Relaxed structures from a DFT study of an adlayer of atomic N on Mo(111)

They can include metastable forms and reference structures, such as a clean host or a free molecule. Learned potentials proposed many of the starting structures, and made any amorphous part.

A slab (Mo84N10), relaxed in rev-vdW-DF2 with the first 42 atoms held:
94
Lattice="11.7814 0 0 -5.8907 10.203 0 0 0 25" pbc="T T F"
Mo 9.257 0.486 6
Mo 1.683 1.943 6
Mo 5.891 3.401 6
Mo -1.683 4.859 6
Mo 2.525 6.316 6
Mo 6.732 7.774 6
Mo -0.841 9.231 6
Mo 6.732 0.972 6.909
Mo -0.841 2.429 6.909
Mo 3.366 3.887 6.909
Mo 7.574 5.344 6.909
Mo 0 6.802 6.909
Mo 4.208 8.26 6.909
Mo -3.366 9.717 6.909
Mo 0 0 7.818
Mo 4.208 1.458 7.818
Mo 8.415 2.915 7.818
Mo 0.842 4.373 7.818
Mo 5.049 5.83 7.818
Mo -2.525 7.288 7.818
Mo 1.683 8.745 7.818
Mo 9.257 0.486 8.727
Mo 1.683 1.943 8.727
Mo 5.891 3.401 8.727
Mo -1.683 4.859 8.727
Mo 2.525 6.316 8.727
Mo 6.732 7.774 8.727
Mo -0.841 9.231 8.727
Mo 6.732 0.972 9.636
Mo -0.841 2.429 9.636
Mo 3.366 3.887 9.636
Mo 7.574 5.344 9.636
Mo 0 6.802 9.636
Mo 4.208 8.26 9.636
Mo -3.366 9.717 9.636
Mo 0 0 10.545
Mo 4.208 1.458 10.545
Mo 8.415 2.915 10.545
Mo 0.842 4.373 10.545
Mo 5.049 5.83 10.545
Mo -2.525 7.288 10.545
Mo 1.683 8.745 10.545
Mo 9.268 0.5 11.446
Mo 2.524 6.311 11.431
Mo 1.676 1.922 11.491
Mo 5.897 3.374 11.468
Mo -1.657 4.883 11.514
Mo 6.727 7.789 11.471
Mo -0.866 9.218 11.483
Mo 6.731 0.975 12.31
Mo 4.174 8.247 12.305
Mo -0.817 2.441 12.376
Mo 3.37 3.836 12.354
Mo 7.576 5.335 12.371
Mo 0.017 6.82 12.437
Mo -3.409 9.722 12.424
Mo 5.078 5.768 13.236
Mo 4.191 1.419 13.307
Mo 8.452 2.97 13.343
Mo 0.877 4.333 13.311
Mo -2.576 7.341 13.341
Mo 1.698 8.772 13.302
Mo 5.871 10.18 13.382
Mo 9.29 0.464 14.076
Mo 2.577 6.209 14.101
Mo 6.507 7.709 14.129
Mo 5.869 3.332 14.241
Mo -0.858 9.174 14.229
Mo 1.616 1.879 14.3
Mo -1.283 5.302 14.51
Mo 6.737 0.928 14.911
Mo -1.016 2.478 15.046
Mo 3.474 3.945 14.995
Mo 7.782 5.352 14.979
Mo 4.096 8.101 15.02
N 9.218 3.861 15.093
N -3.632 7.355 15.316
Mo 0.715 7.155 15.377
Mo -3.696 9.487 15.414
N 0.983 9.152 15.498
Mo 3.916 1.26 15.822
Mo 5.173 5.571 15.825
Mo 0.959 4.215 15.91
N 2.37 2.655 16.107
Mo 7.949 2.723 16.146
Mo -1.808 7.382 16.081
N -1.746 9.433 16.133
Mo 11.299 0.031 16.196
N 6.564 4.138 16.214
N -0.399 5.743 16.327
N 9.638 1.349 16.417
Mo 2.603 9.942 16.561
N 4.106 8.781 16.862
N -4.692 9.936 16.92

A slab (Mo84N14), relaxed in rev-vdW-DF2 with the first 42 atoms held:
98
Lattice="11.7814 0 0 -5.8907 10.203 0 0 0 25" pbc="T T F"
Mo 9.257 0.486 6
Mo 1.683 1.943 6
Mo 5.891 3.401 6
Mo -1.683 4.859 6
Mo 2.525 6.316 6
Mo 6.732 7.774 6
Mo -0.841 9.231 6
Mo 6.732 0.972 6.909
Mo -0.841 2.429 6.909
Mo 3.366 3.887 6.909
Mo 7.574 5.344 6.909
Mo 0 6.802 6.909
Mo 4.208 8.26 6.909
Mo -3.366 9.717 6.909
Mo 0 0 7.818
Mo 4.208 1.458 7.818
Mo 8.415 2.915 7.818
Mo 0.842 4.373 7.818
Mo 5.049 5.83 7.818
Mo -2.525 7.288 7.818
Mo 1.683 8.745 7.818
Mo 9.257 0.486 8.727
Mo 1.683 1.943 8.727
Mo 5.891 3.401 8.727
Mo -1.683 4.859 8.727
Mo 2.525 6.316 8.727
Mo 6.732 7.774 8.727
Mo -0.841 9.231 8.727
Mo 6.732 0.972 9.636
Mo -0.841 2.429 9.636
Mo 3.366 3.887 9.636
Mo 7.574 5.344 9.636
Mo 0 6.802 9.636
Mo 4.208 8.26 9.636
Mo -3.366 9.717 9.636
Mo 0 0 10.545
Mo 4.208 1.458 10.545
Mo 8.415 2.915 10.545
Mo 0.842 4.373 10.545
Mo 5.049 5.83 10.545
Mo -2.525 7.288 10.545
Mo 1.683 8.745 10.545
Mo 2.513 6.308 11.415
Mo 9.247 0.484 11.474
Mo 1.678 1.925 11.489
Mo 5.897 3.388 11.493
Mo -1.671 4.863 11.471
Mo 6.729 7.78 11.463
Mo -0.838 9.257 11.486
Mo 4.217 8.236 12.341
Mo 6.74 1 12.406
Mo -0.853 2.423 12.36
Mo 3.371 3.871 12.363
Mo 7.606 5.332 12.352
Mo -0.059 6.81 12.363
Mo -3.373 9.74 12.37
Mo 0.794 4.334 13.335
Mo 5.067 5.809 13.307
Mo -2.479 7.357 13.262
Mo 1.623 8.757 13.269
Mo 4.259 1.462 13.37
Mo 8.432 2.909 13.363
Mo 5.8 10.189 13.386
Mo 2.326 6.338 13.954
Mo 9.234 0.308 14.214
Mo 1.73 2.07 14.234
Mo -1.595 4.905 14.24
Mo 6.737 7.707 14.162
Mo 5.901 3.454 14.29
Mo -0.85 9.284 14.335
Mo 7.725 5.492 14.944
Mo -0.981 2.282 15.045
Mo 3.429 3.958 15.01
Mo -3.656 9.797 14.954
Mo 4.121 7.921 15.113
N 3.856 5.869 15.163
N 0.497 0.772 15.308
Mo 6.833 1.173 15.262
N 8.673 2.052 15.274
Mo 0.302 6.348 15.46
Mo 1.635 8.805 15.807
Mo -2.311 7.649 15.943
N -0.286 8.099 16.043
Mo 4.115 1.353 16.124
N 3.516 9.573 16.097
N 6.84 4.15 16.21
N -2.377 5.57 16.219
Mo 5.498 5.666 16.238
N -4.261 8.252 16.195
N 2.534 2.625 16.29
Mo 5.825 9.228 16.296
N -2.131 9.705 16.265
Mo 0.807 3.592 16.506
Mo 9.008 3.686 16.462
N 5.847 1.337 16.829
N 0.94 5.366 16.903
N 5.145 7.394 16.929
N -0.977 3.045 17.011

A slab (Mo84N14), relaxed in rev-vdW-DF2 with the first 42 atoms held:
98
Lattice="11.7814 0 0 -5.8907 10.203 0 0 0 25" pbc="T T F"
Mo 9.257 0.486 6
Mo 1.683 1.943 6
Mo 5.891 3.401 6
Mo -1.683 4.859 6
Mo 2.525 6.316 6
Mo 6.732 7.774 6
Mo -0.841 9.231 6
Mo 6.732 0.972 6.909
Mo -0.841 2.429 6.909
Mo 3.366 3.887 6.909
Mo 7.574 5.344 6.909
Mo 0 6.802 6.909
Mo 4.208 8.26 6.909
Mo -3.366 9.717 6.909
Mo 0 0 7.818
Mo 4.208 1.458 7.818
Mo 8.415 2.915 7.818
Mo 0.842 4.373 7.818
Mo 5.049 5.83 7.818
Mo -2.525 7.288 7.818
Mo 1.683 8.745 7.818
Mo 9.257 0.486 8.727
Mo 1.683 1.943 8.727
Mo 5.891 3.401 8.727
Mo -1.683 4.859 8.727
Mo 2.525 6.316 8.727
Mo 6.732 7.774 8.727
Mo -0.841 9.231 8.727
Mo 6.732 0.972 9.636
Mo -0.841 2.429 9.636
Mo 3.366 3.887 9.636
Mo 7.574 5.344 9.636
Mo 0 6.802 9.636
Mo 4.208 8.26 9.636
Mo -3.366 9.717 9.636
Mo 0 0 10.545
Mo 4.208 1.458 10.545
Mo 8.415 2.915 10.545
Mo 0.842 4.373 10.545
Mo 5.049 5.83 10.545
Mo -2.525 7.288 10.545
Mo 1.683 8.745 10.545
Mo 1.682 1.936 11.446
Mo 5.893 3.371 11.413
Mo 9.262 0.477 11.489
Mo -1.666 4.883 11.458
Mo 2.503 6.334 11.47
Mo 6.742 7.77 11.523
Mo -0.843 9.219 11.521
Mo 6.769 0.999 12.309
Mo -0.809 2.408 12.301
Mo 3.314 3.861 12.347
Mo 7.603 5.333 12.331
Mo 0.024 6.83 12.415
Mo 4.13 8.299 12.436
Mo -3.367 9.685 12.435
Mo 5.059 5.695 13.106
Mo 4.185 1.5 13.221
Mo 0.002 0.006 13.302
Mo 8.47 2.957 13.258
Mo 0.855 4.38 13.357
Mo 1.675 8.822 13.43
Mo -2.53 7.248 13.538
Mo -1.614 4.811 14.129
Mo 1.757 1.881 14.192
Mo 5.778 3.467 14.162
Mo 2.615 6.302 14.151
Mo 6.367 7.797 14.232
Mo 9.273 0.577 14.339
Mo -0.704 9.477 14.287
N 4.441 7.208 14.403
Mo 6.789 1.351 14.872
Mo -0.724 2.4 14.919
Mo 7.486 5.264 14.986
Mo 0.035 6.908 15.139
Mo -3.345 9.335 15.09
N -3.881 7.323 15.347
N 1.979 7.724 15.441
N -1.628 8.095 15.378
Mo 2.753 4.003 15.481
Mo 4.151 1.559 15.838
Mo 4.869 5.598 15.854
Mo 0.287 0.252 16.019
N 4.667 3.542 15.957
N 2.243 0.931 16.054
Mo 1.493 9.464 16.146
N 5.582 0.239 16.223
Mo 8.846 3.002 16.18
Mo -2.284 6.308 16.223
Mo 4.119 8.291 16.18
N 8.306 1.092 16.263
Mo 0.06 4.407 16.552
N 8.308 4.739 16.805
N -1.102 2.893 16.903
N 1.84 4.141 17.035
N -0.513 6.108 17.081
N 4.883 9.657 17.119
N 4.432 6.795 17.235

A slab (Mo84N14), relaxed in rev-vdW-DF2 with the first 42 atoms held:
98
Lattice="11.7814 0 0 -5.8907 10.203 0 0 0 25" pbc="T T F"
Mo 9.257 0.486 6
Mo 1.683 1.943 6
Mo 5.891 3.401 6
Mo -1.683 4.859 6
Mo 2.525 6.316 6
Mo 6.732 7.774 6
Mo -0.841 9.231 6
Mo 6.732 0.972 6.909
Mo -0.841 2.429 6.909
Mo 3.366 3.887 6.909
Mo 7.574 5.344 6.909
Mo 0 6.802 6.909
Mo 4.208 8.26 6.909
Mo -3.366 9.717 6.909
Mo 0 0 7.818
Mo 4.208 1.458 7.818
Mo 8.415 2.915 7.818
Mo 0.842 4.373 7.818
Mo 5.049 5.83 7.818
Mo -2.525 7.288 7.818
Mo 1.683 8.745 7.818
Mo 9.257 0.486 8.727
Mo 1.683 1.943 8.727
Mo 5.891 3.401 8.727
Mo -1.683 4.859 8.727
Mo 2.525 6.316 8.727
Mo 6.732 7.774 8.727
Mo -0.841 9.231 8.727
Mo 6.732 0.972 9.636
Mo -0.841 2.429 9.636
Mo 3.366 3.887 9.636
Mo 7.574 5.344 9.636
Mo 0 6.802 9.636
Mo 4.208 8.26 9.636
Mo -3.366 9.717 9.636
Mo 0 0 10.545
Mo 4.208 1.458 10.545
Mo 8.415 2.915 10.545
Mo 0.842 4.373 10.545
Mo 5.049 5.83 10.545
Mo -2.525 7.288 10.545
Mo 1.683 8.745 10.545
Mo 9.272 0.48 11.44
Mo 2.555 6.301 11.439
Mo 1.701 1.92 11.502
Mo 5.877 3.397 11.502
Mo -1.681 4.864 11.469
Mo 6.714 7.793 11.488
Mo -0.877 9.249 11.458
Mo 6.712 0.973 12.252
Mo -0.037 6.826 12.341
Mo -0.813 2.405 12.366
Mo 3.386 3.849 12.418
Mo 7.561 5.348 12.379
Mo 4.23 8.237 12.358
Mo -3.415 9.75 12.427
Mo 0.878 4.362 13.213
Mo -2.566 7.353 13.238
Mo 1.692 8.708 13.23
Mo 8.466 2.913 13.304
Mo 5.046 5.803 13.366
Mo 5.855 10.162 13.364
Mo 4.149 1.437 13.487
Mo 2.371 6.34 14.074
Mo 9.295 0.385 14.156
Mo -0.889 9.175 14.169
Mo 5.918 3.348 14.283
Mo 6.77 7.767 14.306
Mo 1.566 2.026 14.414
Mo -1.359 5.273 14.36
Mo 6.864 0.748 14.807
Mo -0.978 2.493 14.962
Mo 7.814 5.214 14.959
N 9.271 3.833 15.055
Mo 3.427 4.039 15.125
Mo 4.25 8.052 15.084
N 4.006 6.015 15.343
Mo -3.544 9.798 15.256
N 4.467 2.378 15.441
Mo 0.626 7.514 15.639
Mo 0.769 4.594 15.788
Mo -2.397 7.286 15.86
Mo 11.421 0.06 16.144
Mo 8.042 2.544 16.097
N 1.917 3.066 16.054
N -0.694 6.11 16.108
N 7.395 6.891 16.116
N 6.656 3.974 16.187
N -1.834 9.229 16.214
Mo 4.985 0.737 16.339
N 9.724 1.264 16.255
Mo 5.685 5.765 16.559
Mo 2.558 9.684 16.717
N 1.37 0.137 16.766
N 6.896 0.98 16.906
N 4.3 8.85 16.888
N 1.394 8.296 17.107
N 5.367 5.814 18.195

A slab (Mo84N17), relaxed in rev-vdW-DF2 with the first 42 atoms held:
101
Lattice="11.7814 0 0 -5.8907 10.203 0 0 0 25" pbc="T T F"
Mo 9.257 0.486 6
Mo 1.683 1.943 6
Mo 5.891 3.401 6
Mo -1.683 4.859 6
Mo 2.525 6.316 6
Mo 6.732 7.774 6
Mo -0.841 9.231 6
Mo 6.732 0.972 6.909
Mo -0.841 2.429 6.909
Mo 3.366 3.887 6.909
Mo 7.574 5.344 6.909
Mo 0 6.802 6.909
Mo 4.208 8.26 6.909
Mo -3.366 9.717 6.909
Mo 0 0 7.818
Mo 4.208 1.458 7.818
Mo 8.415 2.915 7.818
Mo 0.842 4.373 7.818
Mo 5.049 5.83 7.818
Mo -2.525 7.288 7.818
Mo 1.683 8.745 7.818
Mo 9.257 0.486 8.727
Mo 1.683 1.943 8.727
Mo 5.891 3.401 8.727
Mo -1.683 4.859 8.727
Mo 2.525 6.316 8.727
Mo 6.732 7.774 8.727
Mo -0.841 9.231 8.727
Mo 6.732 0.972 9.636
Mo -0.841 2.429 9.636
Mo 3.366 3.887 9.636
Mo 7.574 5.344 9.636
Mo 0 6.802 9.636
Mo 4.208 8.26 9.636
Mo -3.366 9.717 9.636
Mo 0 0 10.545
Mo 4.208 1.458 10.545
Mo 8.415 2.915 10.545
Mo 0.842 4.373 10.545
Mo 5.049 5.83 10.545
Mo -2.525 7.288 10.545
Mo 1.683 8.745 10.545
Mo 1.706 1.953 11.425
Mo 5.899 3.381 11.448
Mo 9.245 0.489 11.496
Mo -1.689 4.869 11.482
Mo 2.516 6.334 11.478
Mo 6.741 7.751 11.516
Mo -0.829 9.217 11.512
Mo -0.832 2.433 12.305
Mo 3.326 3.857 12.31
Mo 6.782 1.016 12.366
Mo 7.559 5.325 12.372
Mo 0.024 6.812 12.37
Mo 4.146 8.313 12.38
Mo -3.31 9.633 12.412
Mo 0.09 0.057 13.131
Mo 4.192 1.453 13.242
Mo 5.004 5.724 13.227
Mo 0.832 4.4 13.326
Mo 8.466 2.97 13.367
Mo 1.672 8.767 13.397
Mo -2.536 7.172 13.526
Mo 2.674 6.283 14.103
Mo 1.765 1.775 14.164
Mo 5.657 3.466 14.225
Mo -1.621 4.806 14.219
Mo 6.312 7.762 14.241
Mo -0.692 9.457 14.262
Mo 9.363 0.427 14.419
N 4.846 9.133 14.443
Mo -0.605 2.375 14.927
Mo 6.857 1.258 14.98
Mo 3.028 3.818 15.056
Mo 7.465 5.263 15.121
N 4.652 6.605 15.105
Mo 0.103 6.883 15.067
Mo -3.346 9.203 15.104
N 7.452 3.178 15.208
N -3.9 7.246 15.343
N -1.632 8.018 15.286
N 2.022 7.679 15.364
Mo 4.086 1.369 15.894
N 2.154 0.765 16.025
Mo -5.739 10.155 15.951
N -2.594 4.771 16.123
N 5.598 0.137 16.224
N 4.734 3.231 16.166
Mo 1.511 9.337 16.204
Mo 9.149 2.661 16.263
N 8.466 0.832 16.353
Mo 0.548 4.436 16.387
Mo -1.971 6.506 16.522
Mo 4.016 7.969 16.474
Mo 4.851 5.211 16.61
N 2.31 4.267 16.812
N -0.734 3.003 16.868
N 6.555 5.346 16.965
N -0.237 6.097 17.096
N 5.013 9.387 17.261
N 3.928 6.674 17.674

A slab (Mo84N17), relaxed in rev-vdW-DF2 with the first 42 atoms held:
101
Lattice="11.7814 0 0 -5.8907 10.203 0 0 0 25" pbc="T T F"
Mo 9.257 0.486 6
Mo 1.683 1.943 6
Mo 5.891 3.401 6
Mo -1.683 4.859 6
Mo 2.525 6.316 6
Mo 6.732 7.774 6
Mo -0.841 9.231 6
Mo 6.732 0.972 6.909
Mo -0.841 2.429 6.909
Mo 3.366 3.887 6.909
Mo 7.574 5.344 6.909
Mo 0 6.802 6.909
Mo 4.208 8.26 6.909
Mo -3.366 9.717 6.909
Mo 0 0 7.818
Mo 4.208 1.458 7.818
Mo 8.415 2.915 7.818
Mo 0.842 4.373 7.818
Mo 5.049 5.83 7.818
Mo -2.525 7.288 7.818
Mo 1.683 8.745 7.818
Mo 9.257 0.486 8.727
Mo 1.683 1.943 8.727
Mo 5.891 3.401 8.727
Mo -1.683 4.859 8.727
Mo 2.525 6.316 8.727
Mo 6.732 7.774 8.727
Mo -0.841 9.231 8.727
Mo 6.732 0.972 9.636
Mo -0.841 2.429 9.636
Mo 3.366 3.887 9.636
Mo 7.574 5.344 9.636
Mo 0 6.802 9.636
Mo 4.208 8.26 9.636
Mo -3.366 9.717 9.636
Mo 0 0 10.545
Mo 4.208 1.458 10.545
Mo 8.415 2.915 10.545
Mo 0.842 4.373 10.545
Mo 5.049 5.83 10.545
Mo -2.525 7.288 10.545
Mo 1.683 8.745 10.545
Mo 9.241 0.497 11.366
Mo 1.688 1.928 11.426
Mo 5.902 3.383 11.499
Mo -1.687 4.904 11.492
Mo 2.535 6.324 11.498
Mo 6.738 7.799 11.51
Mo -0.856 9.196 11.498
Mo -0.828 2.476 12.23
Mo 6.711 0.96 12.329
Mo 3.336 3.812 12.403
Mo 7.627 5.333 12.387
Mo 0.043 6.8 12.447
Mo 4.182 8.285 12.366
Mo -3.387 9.675 12.414
Mo 5.178 5.774 13.198
Mo 11.728 0.038 13.325
Mo 4.204 1.337 13.332
Mo 1.67 8.761 13.33
Mo 8.415 3.036 13.393
Mo 0.832 4.439 13.385
Mo -2.57 7.281 13.399
Mo 9.256 0.592 13.915
Mo 1.678 1.92 14.087
Mo 2.822 6.338 14.14
N 3.916 4.546 14.246
Mo 6.435 7.736 14.212
Mo -0.837 9.146 14.304
Mo 5.666 3.343 14.38
Mo -1.532 4.966 14.353
Mo -0.797 2.496 14.807
Mo 6.898 1.032 14.957
Mo 7.705 5.321 15.11
Mo -3.636 9.619 15.125
N 4.733 6.84 15.155
N -3.691 7.395 15.232
Mo 4.004 8.745 15.231
N 7.469 3.072 15.304
Mo 0.398 6.785 15.334
N 2.126 7.887 15.291
N 6.037 9.442 15.359
Mo 2.794 3.634 15.634
N 8.723 0.285 15.926
Mo 4.261 1.246 16.008
N 2.155 1.317 16.083
N -1.948 9.397 16.108
Mo 9.03 2.221 16.199
Mo 5.25 5.214 16.221
Mo -1.922 7.369 16.182
N 4.693 3.221 16.326
N -1.094 5.576 16.386
Mo 0.038 4.099 16.636
Mo 1.057 9.159 16.604
N 6.03 0.596 16.784
Mo 0.369 0.665 16.824
N -0.837 2.367 17.007
N 1.838 4.407 17.025
N 6.819 5.367 16.98
N -0.073 7.792 17.11
N -5.32 10.13 18.305

A slab (Mo84N17), relaxed in rev-vdW-DF2 with the first 42 atoms held:
101
Lattice="11.7814 0 0 -5.8907 10.203 0 0 0 25" pbc="T T F"
Mo 9.257 0.486 6
Mo 1.683 1.943 6
Mo 5.891 3.401 6
Mo -1.683 4.859 6
Mo 2.525 6.316 6
Mo 6.732 7.774 6
Mo -0.841 9.231 6
Mo 6.732 0.972 6.909
Mo -0.841 2.429 6.909
Mo 3.366 3.887 6.909
Mo 7.574 5.344 6.909
Mo 0 6.802 6.909
Mo 4.208 8.26 6.909
Mo -3.366 9.717 6.909
Mo 0 0 7.818
Mo 4.208 1.458 7.818
Mo 8.415 2.915 7.818
Mo 0.842 4.373 7.818
Mo 5.049 5.83 7.818
Mo -2.525 7.288 7.818
Mo 1.683 8.745 7.818
Mo 9.257 0.486 8.727
Mo 1.683 1.943 8.727
Mo 5.891 3.401 8.727
Mo -1.683 4.859 8.727
Mo 2.525 6.316 8.727
Mo 6.732 7.774 8.727
Mo -0.841 9.231 8.727
Mo 6.732 0.972 9.636
Mo -0.841 2.429 9.636
Mo 3.366 3.887 9.636
Mo 7.574 5.344 9.636
Mo 0 6.802 9.636
Mo 4.208 8.26 9.636
Mo -3.366 9.717 9.636
Mo 0 0 10.545
Mo 4.208 1.458 10.545
Mo 8.415 2.915 10.545
Mo 0.842 4.373 10.545
Mo 5.049 5.83 10.545
Mo -2.525 7.288 10.545
Mo 1.683 8.745 10.545
Mo 9.235 0.485 11.422
Mo 1.682 1.932 11.458
Mo 5.902 3.381 11.503
Mo -1.683 4.893 11.482
Mo 2.521 6.348 11.488
Mo 6.75 7.795 11.484
Mo -0.834 9.192 11.487
Mo 6.732 0.958 12.314
Mo -0.843 2.481 12.279
Mo 4.18 8.292 12.333
Mo 3.326 3.825 12.376
Mo 7.63 5.309 12.384
Mo 0.045 6.818 12.439
Mo -3.382 9.688 12.399
Mo 5.151 5.817 13.145
Mo 11.73 0.037 13.322
Mo 4.193 1.353 13.307
Mo 0.808 4.412 13.303
Mo 8.434 3.013 13.428
Mo -2.538 7.25 13.355
Mo 1.662 8.716 13.445
Mo 9.261 0.543 14.029
Mo 6.546 7.653 14.129
Mo 1.681 1.966 14.168
N 3.888 4.574 14.186
Mo 2.785 6.361 14.187
Mo -0.831 9.187 14.231
Mo 5.628 3.406 14.32
Mo -1.432 5.018 14.376
Mo 6.811 1.083 14.927
Mo -0.809 2.468 14.926
Mo 7.726 5.296 15.116
N 4.699 6.961 15.061
Mo -3.559 9.555 15.064
N -3.572 7.351 15.238
N 6.174 9.318 15.168
N 7.4 3.128 15.287
N 2.208 7.862 15.457
Mo 2.647 3.876 15.613
Mo 4.089 8.843 15.73
Mo 0.696 6.389 15.809
N 8.497 0.314 15.993
Mo 4.136 1.303 15.974
Mo 5.174 5.282 16.11
Mo -1.726 7.465 16.116
N -1.902 9.461 16.116
N 2.068 1.158 16.174
Mo 8.889 2.207 16.233
N 4.477 3.32 16.285
Mo 0.166 0.64 16.407
N -1.31 5.528 16.425
Mo 0.936 9.158 16.477
N 5.952 0.675 16.72
N 1.476 4.822 16.84
Mo -0.281 4.028 16.866
N 6.718 5.427 16.922
N -1.042 2.2 17.11
N -0.013 7.71 17.223
N 4.79 9.472 17.251

A slab (Mo84N21), relaxed in rev-vdW-DF2 with the first 42 atoms held:
105
Lattice="11.7814 0 0 -5.8907 10.203 0 0 0 25" pbc="T T F"
Mo 9.257 0.486 6
Mo 1.683 1.943 6
Mo 5.891 3.401 6
Mo -1.683 4.859 6
Mo 2.525 6.316 6
Mo 6.732 7.774 6
Mo -0.841 9.231 6
Mo 6.732 0.972 6.909
Mo -0.841 2.429 6.909
Mo 3.366 3.887 6.909
Mo 7.574 5.344 6.909
Mo 0 6.802 6.909
Mo 4.208 8.26 6.909
Mo -3.366 9.717 6.909
Mo 0 0 7.818
Mo 4.208 1.458 7.818
Mo 8.415 2.915 7.818
Mo 0.842 4.373 7.818
Mo 5.049 5.83 7.818
Mo -2.525 7.288 7.818
Mo 1.683 8.745 7.818
Mo 9.257 0.486 8.727
Mo 1.683 1.943 8.727
Mo 5.891 3.401 8.727
Mo -1.683 4.859 8.727
Mo 2.525 6.316 8.727
Mo 6.732 7.774 8.727
Mo -0.841 9.231 8.727
Mo 6.732 0.972 9.636
Mo -0.841 2.429 9.636
Mo 3.366 3.887 9.636
Mo 7.574 5.344 9.636
Mo 0 6.802 9.636
Mo 4.208 8.26 9.636
Mo -3.366 9.717 9.636
Mo 0 0 10.545
Mo 4.208 1.458 10.545
Mo 8.415 2.915 10.545
Mo 0.842 4.373 10.545
Mo 5.049 5.83 10.545
Mo -2.525 7.288 10.545
Mo 1.683 8.745 10.545
Mo -1.671 4.846 11.437
Mo 6.754 7.788 11.379
Mo 9.251 0.467 11.496
Mo 1.668 1.947 11.454
Mo 5.86 3.4 11.498
Mo 2.515 6.353 11.504
Mo -0.833 9.228 11.468
Mo -0.866 2.401 12.279
Mo -3.325 9.728 12.338
Mo 6.735 0.977 12.408
Mo 7.629 5.265 12.351
Mo 0.023 6.798 12.354
Mo 3.263 3.939 12.456
Mo 4.219 8.285 12.457
Mo 4.126 1.451 13.245
Mo 5.159 5.9 13.201
Mo 8.322 2.867 13.329
Mo -2.429 7.225 13.345
Mo -5.788 10.184 13.308
Mo 0.768 4.387 13.393
Mo 1.639 8.779 13.408
Mo 6.954 7.719 13.879
Mo 1.669 1.883 14.233
Mo -1.694 4.724 14.185
N 3.876 4.759 14.247
Mo -0.923 9.414 14.164
Mo 9.366 0.418 14.349
Mo 2.54 6.356 14.314
Mo 5.445 3.414 14.372
Mo -0.865 2.35 14.845
Mo 7.481 5.106 15.104
Mo 6.745 1.06 15.184
N 7.264 3.05 15.15
N 5.985 6.445 15.181
Mo -0.136 6.732 15.18
N -1.819 7.933 15.181
N 1.399 7.875 15.214
Mo 4.731 8.072 15.22
N -5.303 9.252 15.159
Mo 2.557 3.924 15.647
Mo -3.403 9.218 15.731
Mo 3.992 1.505 15.937
N 5.327 0.034 15.998
N 2.08 1.006 16.104
N -2.537 4.645 16.091
N 8.339 0.816 16.241
N 3.479 6.915 16.176
N 4.277 9.67 16.215
N 4.476 3.373 16.32
Mo -2.528 6.656 16.487
Mo -0.127 4.338 16.649
Mo 4.893 5.398 16.608
Mo 2.378 8.976 16.648
Mo 0.072 0.461 16.779
N -0.91 2.444 16.799
Mo 8.616 2.793 16.756
N -0.669 6.173 17.025
N 1.602 4.197 17.212
N -3.5 8.149 17.217
N 5.526 5.598 18.121
N 1.904 8.836 18.229
N 8.016 2.975 18.287
N 0.202 0.096 18.387

A slab (Mo84N21), relaxed in rev-vdW-DF2 with the first 42 atoms held:
105
Lattice="11.7814 0 0 -5.8907 10.203 0 0 0 25" pbc="T T F"
Mo 9.257 0.486 6
Mo 1.683 1.943 6
Mo 5.891 3.401 6
Mo -1.683 4.859 6
Mo 2.525 6.316 6
Mo 6.732 7.774 6
Mo -0.841 9.231 6
Mo 6.732 0.972 6.909
Mo -0.841 2.429 6.909
Mo 3.366 3.887 6.909
Mo 7.574 5.344 6.909
Mo 0 6.802 6.909
Mo 4.208 8.26 6.909
Mo -3.366 9.717 6.909
Mo 0 0 7.818
Mo 4.208 1.458 7.818
Mo 8.415 2.915 7.818
Mo 0.842 4.373 7.818
Mo 5.049 5.83 7.818
Mo -2.525 7.288 7.818
Mo 1.683 8.745 7.818
Mo 9.257 0.486 8.727
Mo 1.683 1.943 8.727
Mo 5.891 3.401 8.727
Mo -1.683 4.859 8.727
Mo 2.525 6.316 8.727
Mo 6.732 7.774 8.727
Mo -0.841 9.231 8.727
Mo 6.732 0.972 9.636
Mo -0.841 2.429 9.636
Mo 3.366 3.887 9.636
Mo 7.574 5.344 9.636
Mo 0 6.802 9.636
Mo 4.208 8.26 9.636
Mo -3.366 9.717 9.636
Mo 0 0 10.545
Mo 4.208 1.458 10.545
Mo 8.415 2.915 10.545
Mo 0.842 4.373 10.545
Mo 5.049 5.83 10.545
Mo -2.525 7.288 10.545
Mo 1.683 8.745 10.545
Mo 5.902 3.414 11.423
Mo -0.84 9.224 11.443
Mo 9.274 0.507 11.461
Mo 1.665 1.938 11.475
Mo -1.682 4.872 11.522
Mo 2.502 6.346 11.461
Mo 6.721 7.751 11.48
Mo 6.785 0.98 12.348
Mo -0.804 2.456 12.34
Mo 4.207 8.274 12.321
Mo 3.316 3.899 12.351
Mo -0.014 6.819 12.427
Mo -3.4 9.657 12.367
Mo 7.608 5.296 12.463
Mo 4.159 1.461 13.198
Mo 4.926 5.818 13.329
Mo 1.691 8.854 13.315
Mo 11.762 0.017 13.364
Mo 8.469 2.946 13.393
Mo 0.887 4.418 13.359
Mo -2.513 7.261 13.351
Mo 5.752 3.283 13.937
Mo -0.882 9.459 14.099
Mo 9.314 0.595 14.195
Mo 1.844 1.82 14.204
Mo 2.497 6.378 14.192
Mo 6.623 7.574 14.215
Mo -1.657 4.914 14.5
Mo -0.614 2.589 15.015
Mo 4.201 8.472 15.034
Mo -3.603 9.384 15.024
Mo -0.063 7.237 15.085
Mo 6.849 1.03 15.15
N 7.291 2.979 15.217
Mo 3.382 3.953 15.219
N 5.223 4.849 15.163
Mo 7.268 5.062 15.232
N 1.808 8.018 15.215
N -2.031 8.157 15.218
N 1.284 3.453 15.257
N 6.083 9.277 15.272
N -0.362 10.191 16.007
Mo 4.017 1.319 16.063
N 2.808 5.653 16.128
N 6.863 6.741 16.131
N 2.111 0.856 16.165
N -0.837 5.88 16.248
N 8.491 0.762 16.297
Mo 9.069 2.722 16.271
N 8.87 4.708 16.354
Mo 0.922 4.92 16.612
Mo -2.708 6.797 16.67
Mo 0.276 0.432 16.843
N 4.018 2.927 16.803
Mo 4.805 6.188 16.774
N -0.963 2.011 16.902
N 3.956 8.081 16.944
Mo 2.257 9.062 16.921
N 0.992 4.426 18.193
N 4.987 5.573 18.296
N -2.596 7.267 18.253
N 1.329 8.7 18.262
N -5.507 9.909 18.33
